Relaxed point defects in AlSb (F-43m)

Each is one defect in a periodic cell, named by the atoms that it adds and removes. Nearby atoms may have rearranged, and its site needn't be the most stable one. Unless it was free, the lattice is the bulk crystal's, which may come from another functional.

One interstitial Al atom (Al65Sb64, charge +2, atomic moments summing to 0.4 μB), relaxed in r2SCAN+rVV10:
129
Lattice="-12.3167 0 12.3167 0 12.3167 12.3167 -12.3167 12.3167 0" pbc="T T T"
Al -3.082 3.071 0.016
Al -0.101 0.088 0.102
Al -6.064 6.053 0.098
Al -9.235 9.237 0.086
Al -3.086 0.005 3.086
Al -6.15 3.072 3.086
Al -0.017 3.072 3.081
Al -3.082 6.138 3.082
Al -9.233 6.163 3.102
Al -12.317 9.244 3.102
Al -6.16 9.235 3.102
Al -9.241 12.316 3.101
Sb -4.628 4.619 4.628
Sb -7.697 7.702 4.631
Sb -10.774 10.778 4.631
Sb -13.858 13.848 4.627
Al -6.069 0.085 6.07
Al -3.085 3.072 6.15
Al -0.098 6.053 6.065
Al -9.235 3.099 6.163
Al -12.314 6.164 6.166
Al -6.16 6.161 6.166
Al -15.38 9.243 6.163
Al -9.238 9.237 6.17
Al -3.098 9.234 6.162
Al -12.315 12.314 6.165
Al -6.164 12.313 6.163
Al -9.241 15.376 6.161
Sb -7.7 4.628 7.703
Sb -10.778 7.7 7.705
Sb -4.626 7.703 7.703
Sb -13.851 10.778 7.705
Sb -7.701 10.779 7.704
Sb -10.775 13.849 7.703
Sb -16.927 13.867 7.72
Sb -13.875 16.918 7.718
Al -9.242 0.076 9.241
Al -12.318 3.098 9.245
Al -6.16 3.097 9.238
Al -15.378 6.159 9.244
Al -9.239 6.163 9.241
Al -3.098 6.161 9.236
Al -18.393 9.235 9.242
Al -12.313 9.238 9.241
Al -6.168 9.237 9.241
Al -0.082 9.237 9.236
Al -15.379 12.318 9.239
Al -9.243 12.307 9.243
Al -3.1 12.316 9.241
Al -12.315 15.377 9.236
Al -6.162 15.376 9.24
Al -9.238 18.389 9.237
Sb -10.778 4.627 10.78
Sb -13.851 7.7 10.78
Sb -7.703 7.7 10.78
Sb -16.921 10.795 10.797
Sb -10.781 10.774 10.785
Sb -4.629 10.778 10.776
Sb -20.003 13.872 10.793
Sb -13.857 13.861 10.787
Sb -7.703 13.85 10.775
Sb -16.936 16.938 10.785
Sb -10.795 16.922 10.795
Sb -13.874 20.003 10.794
Al -9.244 3.095 12.318
Al -12.318 6.159 12.317
Al -6.164 6.161 12.315
Al -15.379 9.234 12.318
Al -9.239 9.236 12.315
Al -3.101 9.242 12.318
Al -18.466 12.331 12.328
Al -12.316 12.315 12.316
Al -6.165 12.314 12.316
Al -15.393 15.404 12.32
Al -9.236 15.377 12.315
Al -12.325 18.472 12.328
Sb -13.854 4.62 13.852
Sb -16.924 7.718 13.871
Sb -10.78 7.7 13.851
Sb -19.997 10.796 13.875
Sb -13.86 10.787 13.86
Sb -7.704 10.778 13.852
Sb -4.628 13.848 13.858
Sb -23.078 13.867 13.871
Sb -16.93 13.869 13.861
Sb -10.787 13.861 13.857
Sb -20.011 16.936 13.857
Sb -13.861 16.943 13.866
Sb -7.721 16.919 13.876
Sb -16.941 20.013 13.856
Sb -10.792 20.003 13.878
Sb -13.876 23.076 13.876
Al -9.244 6.157 15.377
Al -12.318 9.234 15.378
Al -6.163 9.242 15.379
Al -15.396 12.325 15.398
Al -9.239 12.318 15.379
Al -18.474 15.4 15.398
Al -12.316 15.405 15.397
Al -15.396 18.487 15.398
Sb -13.871 7.717 16.924
Sb -16.933 10.787 16.937
Sb -10.797 10.795 16.922
Sb -20.007 13.859 16.937
Sb -13.86 13.871 16.93
Sb -7.722 13.868 16.927
Sb -23.078 16.917 16.921
Sb -16.927 16.937 16.928
Sb -10.782 16.941 16.94
Sb -20.003 19.998 16.919
Sb -13.855 20.014 16.944
Sb -16.927 23.075 16.926
Al -9.243 9.234 18.393
Al -12.327 12.332 18.466
Al -15.397 15.401 18.476
Al -18.464 18.468 18.463
Sb -13.872 10.797 19.997
Sb -16.937 13.858 20.007
Sb -10.795 13.875 20.002
Sb -19.997 16.921 19.996
Sb -13.857 16.938 20.011
Sb -23.144 19.961 19.967
Sb -16.92 19.999 20.001
Sb -19.973 23.131 19.974
Al -21.563 21.545 21.563
Sb -13.871 13.867 23.077
Sb -16.922 16.918 23.076
Sb -19.966 19.961 23.145
Sb -23.143 23.136 23.145

Al in place of one Sb atom (Al65Sb63, charge -2), relaxed in r2SCAN+rVV10:
128
Lattice="-12.3167 0 12.3167 0 12.3167 12.3167 -12.3167 12.3167 0" pbc="T T T"
Al -6.147 3.079 3.079
Al -9.241 6.172 3.077
Al -12.327 9.263 3.089
Al -15.372 12.309 3.089
Sb -4.616 4.628 4.624
Sb -7.7 7.713 4.618
Sb -10.759 10.793 4.606
Sb -13.861 13.881 4.62
Al -9.262 9.251 6.147
Al -12.326 12.312 6.13
Al -9.236 3.078 6.171
Al -6.162 6.168 6.155
Al -15.4 15.381 6.16
Sb -7.692 4.627 7.702
Sb -10.774 7.697 7.692
Sb -4.617 7.713 7.697
Sb -13.853 10.77 7.693
Sb -7.699 10.783 7.685
Sb -16.939 13.843 7.696
Sb -10.782 13.858 7.68
Sb -13.863 16.943 7.693
Al -9.253 6.156 9.24
Al -3.075 6.168 9.241
Al -12.321 9.224 9.235
Al -6.16 9.254 9.24
Al -15.399 12.3 9.234
Al -9.243 12.321 9.224
Al -18.474 15.38 9.236
Al -12.318 15.394 9.226
Al -12.312 3.076 9.28
Al -21.545 12.309 9.265
Sb -10.736 4.608 10.788
Sb -13.847 7.682 10.784
Sb -7.693 7.699 10.77
Sb -16.939 10.768 10.78
Sb -10.774 10.771 10.769
Sb -4.607 10.784 10.779
Sb -20.014 13.881 10.776
Sb -13.862 13.856 10.769
Sb -7.695 13.853 10.774
Sb -16.938 16.942 10.769
Sb -10.783 16.938 10.775
Sb -13.854 20.029 10.78
Al -15.355 3.076 12.32
Al -12.314 6.114 12.318
Al -15.397 9.223 12.311
Al -9.24 9.226 12.318
Al -21.547 9.263 12.31
Al -18.501 12.31 12.307
Al -12.321 12.309 12.308
Al -6.146 12.322 12.323
Al -15.406 15.394 12.314
Al -9.235 15.397 12.313
Al -18.478 18.472 12.328
Al -12.312 18.489 12.321
Al -15.385 21.568 12.34
Al -24.517 12.407 12.436
Al -21.634 15.293 12.399
Sb -10.776 13.85 13.85
Sb -20.023 16.927 13.816
Sb -13.846 23.108 13.84
Sb -13.847 4.609 13.895
Sb -16.943 7.698 13.856
Sb -10.776 7.679 13.854
Sb -20.027 10.792 13.874
Sb -13.858 10.769 13.855
Sb -7.694 10.773 13.853
Al -23.094 13.89 13.855
Sb -16.951 13.857 13.85
Sb -4.602 13.858 13.862
Sb -13.857 16.936 13.85
Sb -7.698 16.938 13.861
Sb -16.933 20.015 13.85
Sb -10.778 20.035 13.858
Al -21.672 12.409 15.278
Al -24.555 15.291 15.313
Al -15.395 6.157 15.378
Al -18.487 9.25 15.372
Al -12.313 9.223 15.392
Al -15.406 12.318 15.387
Al -9.233 12.312 15.398
Al -18.517 15.392 15.391
Al -12.316 15.395 15.395
Al -21.556 18.431 15.392
Al -15.405 18.468 15.398
Al -18.476 21.54 15.397
Sb -13.863 7.698 16.938
Sb -16.947 10.782 16.932
Sb -10.778 10.771 16.937
Sb -20.041 13.819 16.907
Sb -13.854 13.849 16.934
Sb -7.695 13.86 16.938
Sb -23.133 16.925 16.922
Sb -16.944 16.919 16.927
Sb -10.77 16.936 16.936
Sb -20.023 19.999 16.926
Sb -13.857 20.003 16.932
Sb -16.936 23.084 16.931
Al -21.558 15.392 18.431
Al -15.392 9.255 18.472
Al -18.487 12.345 18.46
Al -12.307 12.32 18.487
Al -15.398 15.394 18.477
Al -24.62 18.471 18.468
Al -18.479 18.463 18.47
Al -12.321 18.469 18.481
Al -21.551 21.54 18.474
Al -15.398 21.542 18.475
Al -18.477 24.618 18.474
Sb -13.853 10.784 20.026
Sb -16.932 13.848 20.013
Sb -10.771 13.857 20.033
Sb -20.024 16.92 20.004
Sb -13.847 16.92 20.023
Sb -23.101 20.014 20.015
Sb -16.936 19.999 20.015
Sb -20.021 23.085 20.016
Al -18.47 15.396 21.546
Al -21.553 18.47 21.544
Al -15.379 12.346 21.569
Al -15.392 18.462 21.558
Al -18.476 21.542 21.552
Al -24.61 21.567 21.565
Sb -13.828 13.821 23.123
Sb -16.928 16.92 23.101
Sb -20.021 20.006 23.094
Sb -23.112 23.108 23.107
Al -18.471 18.47 24.626
